Relaxed point defects in Ca3B2N4 (I213)

Each is one defect in a periodic cell, named by the atoms that it adds and removes. Nearby atoms may have rearranged, and its site needn't be the most stable one. Unless it was free, the lattice is the bulk crystal's, which may come from another functional.

Na in place of one Ca atom (B16Ca23N32Na, charge -1), relaxed in r2SCAN:
72
Lattice="-8.5862 -8.5862 0 -8.5862 0 -8.5862 0 -8.5862 -8.5862" pbc="T T T"
N -16.563 -16.569 -16.564
B -15.788 -15.787 -15.787
N -15.012 -15.006 -15.006
N -10.759 -10.699 -15.043
Ca -9.632 -8.587 -15.03
B -9.976 -11.481 -14.267
B -7.202 -9.974 -14.27
Ca -12.891 -10.739 -13.922
N -9.195 -12.253 -13.489
N -7.977 -9.192 -13.492
Ca -10.718 -13.931 -12.899
Ca -6.444 -7.536 -12.88
N -12.262 -12.275 -12.269
N -13.469 -9.2 -12.254
N -4.924 -9.2 -12.267
Ca -8.593 -10.726 -11.84
B -11.486 -11.496 -11.494
B -14.261 -9.975 -11.49
B -5.697 -9.978 -11.489
N -10.706 -15.046 -10.756
Ca -3.247 -8.583 -10.759
N -10.717 -6.469 -10.773
N -6.453 -6.416 -10.761
Ca -13.918 -12.88 -10.737
N -15.04 -10.758 -10.708
N -6.478 -10.76 -10.712
N -10.707 -10.714 -10.715
Ca -11.835 -8.594 -10.708
B -11.487 -14.265 -9.977
B -14.282 -7.198 -9.981
B -5.674 -7.2 -9.982
B -11.496 -5.687 -9.994
Ca -8.592 -15.039 -9.632
Ca -8.587 -6.445 -9.607
N -12.263 -13.487 -9.202
N -13.507 -7.977 -9.205
N -4.881 -7.975 -9.218
N -12.277 -4.912 -9.219
Ca -10.724 -11.827 -8.57
Ca -15.024 -9.635 -8.589
Ca -6.453 -9.604 -8.571
Ca -10.751 -3.258 -8.578
N -9.197 -13.51 -7.983
N -7.922 -7.938 -8.002
N -9.189 -4.883 -7.991
Ca -12.87 -6.447 -7.545
Ca -4.304 -6.441 -7.549
B -9.978 -14.281 -7.204
B -7.188 -7.179 -7.187
B -9.991 -5.645 -7.206
N -10.81 -10.812 -6.459
N -6.404 -10.775 -6.492
N -6.426 -2.169 -6.464
Ca -7.552 -12.87 -6.44
Na -9.63 -8.587 -6.442
N -2.174 -6.476 -6.427
N -10.811 -6.362 -6.426
N -6.403 -6.397 -6.391
Ca -7.551 -4.305 -6.442
B -9.99 -11.53 -5.68
B -7.189 -9.994 -5.697
Ca -4.283 -2.148 -5.342
N -9.188 -12.292 -4.896
N -7.924 -9.235 -4.881
Ca -6.456 -7.568 -4.31
Ca -2.159 -5.326 -4.306
N -3.69 -3.677 -3.665
Ca -8.587 -10.733 -3.28
B -2.909 -2.901 -2.89
N -6.476 -6.415 -2.171
Ca -5.346 -4.295 -2.15
N -2.131 -2.119 -2.11

Na in place of one Ca atom (B16Ca23N32Na, charge +1), loosely relaxed in r2SCAN:
72
Lattice="-8.5862 -8.5862 0 -8.5862 0 -8.5862 0 -8.5862 -8.5862" pbc="T T T"
N -16.574 -16.56 -16.575
B -15.794 -15.802 -15.782
N -10.72 -10.732 -15.09
N -15.017 -15.035 -14.988
Ca -9.623 -8.583 -15.028
B -9.961 -11.511 -14.289
B -7.207 -9.957 -14.276
Ca -12.795 -10.787 -13.928
N -9.206 -12.292 -13.497
N -7.988 -9.199 -13.483
Ca -10.765 -13.942 -12.883
Ca -6.479 -7.547 -12.854
N -13.568 -9.217 -12.349
N -12.304 -12.282 -12.236
N -4.919 -9.18 -12.243
Ca -8.609 -10.749 -11.854
B -14.35 -9.983 -11.566
B -11.519 -11.499 -11.471
B -5.701 -9.977 -11.5
N -15.173 -10.73 -10.801
Ca -11.88 -8.601 -10.785
N -10.678 -6.496 -10.753
N -10.736 -15.064 -10.747
Ca -13.998 -12.88 -10.734
N -6.477 -10.774 -10.728
N -10.737 -10.692 -10.721
Ca -3.297 -8.567 -10.687
N -6.586 -6.444 -10.669
B -11.519 -14.257 -9.997
B -14.286 -7.197 -9.97
B -11.469 -5.706 -9.984
B -5.764 -7.191 -9.904
Ca -8.61 -15.007 -9.612
Ca -8.662 -6.588 -9.54
N -12.304 -13.475 -9.231
N -13.504 -7.994 -9.227
N -12.238 -4.917 -9.219
N -4.982 -7.956 -9.12
Ca -6.346 -9.73 -8.654
Ca -10.768 -11.816 -8.583
Ca -15.061 -9.627 -8.613
Ca -10.651 -3.309 -8.602
N -9.208 -13.466 -7.973
N -9.133 -5.022 -7.958
Ca -12.897 -6.447 -7.546
Ca -4.213 -6.384 -7.54
B -9.963 -14.246 -7.18
N -7.781 -8.26 -7.205
B -9.984 -5.717 -7.162
B -7.001 -7.185 -6.825
N -6.245 -10.929 -6.59
N -10.839 -10.762 -6.476
N -6.428 -2.138 -6.482
Ca -7.542 -12.939 -6.441
Na -10.003 -8.584 -6.441
N -10.844 -6.407 -6.406
N -2.135 -6.437 -6.377
Ca -7.539 -4.236 -6.446
N -6.248 -6.248 -6.292
B -6.999 -9.994 -6.056
B -9.981 -11.454 -5.72
N -7.781 -8.92 -5.675
Ca -4.309 -2.138 -5.337
N -9.13 -12.149 -4.924
Ca -2.058 -5.275 -4.281
Ca -6.351 -7.444 -4.229
N -3.65 -3.665 -3.663
Ca -8.663 -10.584 -3.343
B -2.881 -2.875 -2.897
N -6.477 -6.4 -2.154
Ca -5.314 -4.292 -2.149
N -2.092 -2.085 -2.128

Na in place of one Ca atom (B16Ca23N32Na, atomic moments summing to 0.7 μB), loosely relaxed in r2SCAN:
72
Lattice="-8.5862 -8.5862 0 -8.5862 0 -8.5862 0 -8.5862 -8.5862" pbc="T T T"
N -16.561 -16.568 -16.569
B -15.782 -15.797 -15.786
N -10.748 -10.713 -15.056
N -15.005 -15.021 -15
Ca -9.625 -8.589 -15.028
B -9.973 -11.493 -14.271
B -7.196 -9.969 -14.27
Ca -12.85 -10.758 -13.924
N -9.2 -12.268 -13.49
N -7.976 -9.198 -13.488
Ca -10.731 -13.935 -12.889
Ca -6.457 -7.54 -12.865
N -12.281 -12.278 -12.259
N -13.504 -9.206 -12.294
N -4.92 -9.194 -12.253
Ca -8.597 -10.739 -11.842
B -11.5 -11.5 -11.485
B -14.289 -9.981 -11.52
B -5.697 -9.979 -11.487
N -10.72 -15.056 -10.755
N -15.089 -10.752 -10.754
N -10.698 -6.482 -10.759
Ca -13.943 -12.888 -10.732
N -6.476 -10.764 -10.71
N -10.722 -10.709 -10.715
Ca -11.851 -8.597 -10.742
Ca -3.259 -8.584 -10.73
N -6.505 -6.432 -10.716
B -11.501 -14.265 -9.986
B -14.281 -7.202 -9.982
B -5.702 -7.203 -9.951
B -11.484 -5.696 -9.987
Ca -8.598 -15.032 -9.63
Ca -8.618 -6.513 -9.561
N -12.281 -13.487 -9.212
N -13.504 -7.989 -9.218
N -4.916 -7.977 -9.179
N -12.262 -4.917 -9.215
Ca -10.743 -11.829 -8.576
Ca -6.417 -9.66 -8.601
Ca -15.034 -9.637 -8.598
Ca -10.713 -3.275 -8.59
N -9.203 -13.498 -7.981
N -9.168 -4.922 -7.976
N -7.884 -7.993 -7.827
Ca -4.265 -6.423 -7.55
Ca -12.873 -6.459 -7.549
B -9.975 -14.274 -7.199
B -9.983 -5.667 -7.188
B -7.13 -7.173 -7.064
N -10.807 -10.788 -6.461
N -6.342 -10.827 -6.534
N -6.417 -2.158 -6.469
Ca -7.543 -12.912 -6.449
Na -9.791 -8.59 -6.439
N -2.162 -6.467 -6.412
N -10.809 -6.389 -6.421
Ca -7.543 -4.269 -6.437
N -6.345 -6.351 -6.35
B -7.126 -10.006 -5.819
B -9.982 -11.513 -5.695
Ca -4.285 -2.136 -5.334
N -7.879 -9.187 -5.051
N -9.167 -12.26 -4.909
Ca -6.423 -7.515 -4.276
Ca -2.12 -5.318 -4.29
N -3.676 -3.676 -3.669
Ca -8.621 -10.668 -3.319
B -2.899 -2.898 -2.897
N -6.474 -6.415 -2.17
Ca -5.336 -4.296 -2.15
N -2.114 -2.112 -2.122
